Relaxed structures from a DFT study of F2 adsorbed on bare Co(0001)

They can include metastable forms and reference structures, such as a clean host or a free molecule. Learned potentials proposed many of the starting structures, and made any amorphous part.

A slab (Co64F2, net moment 115.9 μB), relaxed in r2SCAN+rVV10 with the first 32 atoms held:
66
Lattice="9.8533 0 0 -4.9267 8.5332 0 0 0 23" pbc="T T F"
Co 0 1.422 5
Co 2.463 1.422 5
Co 4.927 1.422 5
Co 7.39 1.422 5
Co -1.232 3.555 5
Co 1.232 3.555 5
Co 3.695 3.555 5
Co 6.158 3.555 5
Co -2.463 5.689 5
Co 0 5.689 5
Co 2.463 5.689 5
Co 4.927 5.689 5
Co -3.695 7.822 5
Co -1.232 7.822 5
Co 1.232 7.822 5
Co 3.695 7.822 5
Co 1.232 0.711 7.001
Co 3.695 0.711 7.001
Co 6.158 0.711 7.001
Co 8.622 0.711 7.001
Co 0 2.844 7.001
Co 2.463 2.844 7.001
Co 4.927 2.844 7.001
Co 7.39 2.844 7.001
Co -1.232 4.978 7.001
Co 1.232 4.978 7.001
Co 3.695 4.978 7.001
Co 6.158 4.978 7.001
Co -2.463 7.111 7.001
Co 0 7.111 7.001
Co 2.463 7.111 7.001
Co 4.927 7.111 7.001
Co 4.893 1.436 9.043
Co 6.122 3.571 9.044
Co -2.499 5.703 9.044
Co 4.893 5.702 9.043
Co -1.266 7.836 9.043
Co 1.195 7.838 9.045
Co -0.03 1.447 9.109
Co 2.417 1.443 9.084
Co 7.365 1.433 9.058
Co -1.251 3.561 9.072
Co 1.19 3.562 9.109
Co 3.649 3.562 9.061
Co -0.027 5.697 9.058
Co 2.425 5.694 9.054
Co -3.73 7.85 9.062
Co 3.667 7.845 9.053
Co 3.676 0.716 10.964
Co 6.127 0.72 10.968
Co 8.543 0.686 11.035
Co 4.902 2.844 10.968
Co 7.33 2.872 10.961
Co -1.29 5.007 10.962
Co 1.21 5.049 11.037
Co 3.698 5.005 10.963
Co 6.14 4.983 10.977
Co -2.48 7.124 10.968
Co -0.028 7.125 10.968
Co 2.434 7.122 10.955
Co 4.899 7.086 10.963
Co 1.248 0.661 11.054
Co 2.509 2.847 11.054
Co -0.089 2.89 11.134
F -0.045 1.31 12.453
F 1.301 3.636 12.454

A slab (Co64F2, net moment 116 μB), relaxed in r2SCAN+rVV10 with the first 32 atoms held:
66
Lattice="9.8533 0 0 -4.9267 8.5332 0 0 0 23" pbc="T T F"
Co 0 1.422 5
Co 2.463 1.422 5
Co 4.927 1.422 5
Co 7.39 1.422 5
Co -1.232 3.555 5
Co 1.232 3.555 5
Co 3.695 3.555 5
Co 6.158 3.555 5
Co -2.463 5.689 5
Co 0 5.689 5
Co 2.463 5.689 5
Co 4.927 5.689 5
Co -3.695 7.822 5
Co -1.232 7.822 5
Co 1.232 7.822 5
Co 3.695 7.822 5
Co 1.232 0.711 7.001
Co 3.695 0.711 7.001
Co 6.158 0.711 7.001
Co 8.622 0.711 7.001
Co 0 2.844 7.001
Co 2.463 2.844 7.001
Co 4.927 2.844 7.001
Co 7.39 2.844 7.001
Co -1.232 4.978 7.001
Co 1.232 4.978 7.001
Co 3.695 4.978 7.001
Co 6.158 4.978 7.001
Co -2.463 7.111 7.001
Co 0 7.111 7.001
Co 2.463 7.111 7.001
Co 4.927 7.111 7.001
Co 7.354 1.442 9.045
Co -1.269 3.575 9.043
Co 6.123 3.575 9.044
Co 2.428 5.71 9.045
Co 4.889 5.708 9.043
Co 3.656 7.843 9.043
Co -0.024 1.436 9.062
Co 2.436 1.434 9.109
Co 4.877 1.433 9.072
Co 1.2 3.566 9.055
Co 3.651 3.569 9.059
Co -2.499 5.722 9.062
Co -0.042 5.719 9.055
Co -3.718 7.849 9.083
Co 1.186 7.838 9.061
Co -1.27 7.853 9.111
Co 6.159 0.745 10.963
Co 8.587 0.717 10.969
Co -0.062 2.88 10.964
Co 2.423 2.924 11.039
Co 4.926 2.879 10.963
Co 7.348 2.856 10.976
Co -1.263 4.96 10.964
Co 1.202 4.995 10.954
Co 3.665 4.996 10.968
Co 6.116 4.999 10.97
Co 0.019 7.087 11.042
Co 2.436 7.127 10.968
Co 4.888 7.123 10.964
Co 1.127 0.721 11.053
Co 3.723 0.762 11.136
Co -2.538 7.069 11.055
F 2.34 1.512 12.456
F -1.244 7.718 12.456

A slab (Co64F2, net moment 105.2 μB), relaxed in rev-vdW-DF2 with the first 32 atoms held:
66
Lattice="9.8918 0 0 -4.9459 8.5665 0 0 0 23.0897" pbc="T T F"
Co 0 1.428 5.019
Co 2.473 1.428 5.019
Co 4.946 1.428 5.019
Co 7.419 1.428 5.019
Co -1.237 3.569 5.019
Co 1.237 3.569 5.019
Co 3.709 3.569 5.019
Co 6.182 3.569 5.019
Co -2.473 5.711 5.019
Co 0 5.711 5.019
Co 2.473 5.711 5.019
Co 4.946 5.711 5.019
Co -3.709 7.853 5.019
Co -1.237 7.853 5.019
Co 1.237 7.853 5.019
Co 3.709 7.853 5.019
Co 1.237 0.714 7.028
Co 3.709 0.714 7.028
Co 6.182 0.714 7.028
Co 8.656 0.714 7.028
Co 0 2.855 7.028
Co 2.473 2.855 7.028
Co 4.946 2.855 7.028
Co 7.419 2.855 7.028
Co -1.237 4.997 7.028
Co 1.237 4.997 7.028
Co 3.709 4.997 7.028
Co 6.182 4.997 7.028
Co -2.473 7.139 7.028
Co 0 7.139 7.028
Co 2.473 7.139 7.028
Co 4.946 7.139 7.028
Co 0.008 1.432 9.108
Co 2.469 1.429 9.092
Co 4.951 1.425 9.055
Co 7.43 1.421 9.069
Co -1.219 3.559 9.086
Co 1.236 3.559 9.108
Co 3.707 3.562 9.068
Co 6.188 3.566 9.055
Co -2.468 5.707 9.055
Co 0.011 5.703 9.069
Co 2.472 5.701 9.064
Co 4.953 5.706 9.052
Co -1.232 7.848 9.055
Co 1.241 7.849 9.056
Co -3.704 7.858 9.069
Co 3.717 7.858 9.064
Co 3.723 0.705 10.998
Co 6.179 0.709 10.999
Co 4.956 2.845 10.997
Co 7.389 2.868 10.993
Co -1.263 5.016 10.993
Co 3.745 5.012 10.986
Co 6.193 4.991 11.001
Co -2.459 7.134 10.997
Co 0.002 7.143 10.999
Co 2.473 7.138 10.987
Co 4.95 7.099 10.986
Co 1.283 0.653 11.066
Co 8.609 0.679 11.051
Co 2.548 2.845 11.066
Co -0.049 2.883 11.136
Co 1.243 5.054 11.051
F -0.017 1.279 12.501
F 1.356 3.656 12.501

A slab (Co64F2, net moment 106.9 μB), relaxed in vdW-DF2 with the first 32 atoms held:
66
Lattice="10.2031 0 0 -5.1016 8.8362 0 0 0 23.8165" pbc="T T F"
Co 0 1.472 5.178
Co 2.55 1.472 5.178
Co 5.102 1.472 5.178
Co 7.652 1.472 5.178
Co -1.276 3.681 5.178
Co 1.276 3.681 5.178
Co 3.826 3.681 5.178
Co 6.377 3.681 5.178
Co -2.55 5.891 5.178
Co 0 5.891 5.178
Co 2.55 5.891 5.178
Co 5.102 5.891 5.178
Co -3.826 8.1 5.178
Co -1.276 8.1 5.178
Co 1.276 8.1 5.178
Co 3.826 8.1 5.178
Co 1.276 0.736 7.25
Co 3.826 0.736 7.25
Co 6.377 0.736 7.25
Co 8.928 0.736 7.25
Co 0 2.945 7.25
Co 2.55 2.945 7.25
Co 5.102 2.945 7.25
Co 7.652 2.945 7.25
Co -1.276 5.155 7.25
Co 1.276 5.155 7.25
Co 3.826 5.155 7.25
Co 6.377 5.155 7.25
Co -2.55 7.363 7.25
Co 0 7.363 7.25
Co 2.55 7.363 7.25
Co 5.102 7.363 7.25
Co 5.115 1.466 9.339
Co 6.39 3.675 9.34
Co -2.539 5.883 9.34
Co 5.117 5.882 9.336
Co -1.263 8.091 9.339
Co 1.288 8.093 9.34
Co 0.017 1.475 9.406
Co 2.551 1.472 9.388
Co 7.674 1.462 9.359
Co -1.249 3.666 9.376
Co 1.282 3.666 9.406
Co 3.829 3.669 9.359
Co 0.02 5.877 9.359
Co 2.557 5.874 9.353
Co -3.814 8.104 9.359
Co 3.844 8.103 9.353
Co 3.852 0.721 11.341
Co 6.378 0.727 11.342
Co 5.122 2.929 11.339
Co 7.62 2.958 11.336
Co 6.396 5.143 11.343
Co -1.302 5.176 11.336
Co 3.878 5.171 11.328
Co 5.113 7.31 11.328
Co -2.526 7.354 11.34
Co 0.009 7.367 11.342
Co 2.558 7.359 11.328
Co 1.351 0.65 11.425
Co 8.865 0.683 11.404
Co 2.663 2.923 11.425
Co 1.29 5.236 11.404
Co -0.073 2.987 11.491
F -0.006 1.313 12.856
F 1.409 3.766 12.855

A slab (Co64F2, net moment 109.3 μB), relaxed in RPBE with the first 32 atoms held:
66
Lattice="10.0524 0 0 -5.0262 8.7056 0 0 0 23.4646" pbc="T T F"
Co 0 1.451 5.101
Co 2.513 1.451 5.101
Co 5.027 1.451 5.101
Co 7.539 1.451 5.101
Co -1.257 3.627 5.101
Co 1.257 3.627 5.101
Co 3.77 3.627 5.101
Co 6.282 3.627 5.101
Co -2.513 5.804 5.101
Co 0 5.804 5.101
Co 2.513 5.804 5.101
Co 5.026 5.804 5.101
Co -3.77 7.98 5.101
Co -1.257 7.98 5.101
Co 1.257 7.98 5.101
Co 3.77 7.98 5.101
Co 1.257 0.725 7.142
Co 3.77 0.725 7.142
Co 6.282 0.725 7.142
Co 8.796 0.725 7.142
Co 0 2.901 7.142
Co 2.513 2.901 7.142
Co 5.027 2.901 7.142
Co 7.539 2.901 7.142
Co -1.257 5.079 7.142
Co 1.257 5.079 7.142
Co 3.77 5.079 7.142
Co 6.282 5.079 7.142
Co -2.513 7.255 7.142
Co 0 7.255 7.142
Co 2.513 7.255 7.142
Co 5.027 7.255 7.142
Co 7.545 1.448 9.222
Co 2.5 1.458 9.248
Co 5.025 1.452 9.206
Co -1.244 3.619 9.242
Co 3.759 3.623 9.223
Co 6.282 3.628 9.206
Co -2.515 5.803 9.206
Co 0.004 5.799 9.222
Co 2.506 5.796 9.216
Co 5.027 5.803 9.203
Co -3.771 7.99 9.223
Co -1.259 7.98 9.206
Co 1.253 7.981 9.207
Co 3.772 7.989 9.216
Co 0.002 1.46 9.266
Co 1.25 3.62 9.266
Co 1.299 0.664 11.248
Co 3.778 0.72 11.172
Co 6.275 0.723 11.173
Co 8.742 0.692 11.23
Co 2.587 2.895 11.248
Co 5.031 2.893 11.171
Co 7.503 2.918 11.168
Co -1.289 5.101 11.168
Co 1.258 5.141 11.23
Co 3.802 5.097 11.161
Co 6.288 5.074 11.177
Co 5.026 7.216 11.161
Co -2.504 7.254 11.171
Co -0.003 7.262 11.173
Co 2.507 7.258 11.159
Co -0.058 2.934 11.326
F -0.029 1.292 12.715
F 1.379 3.73 12.715
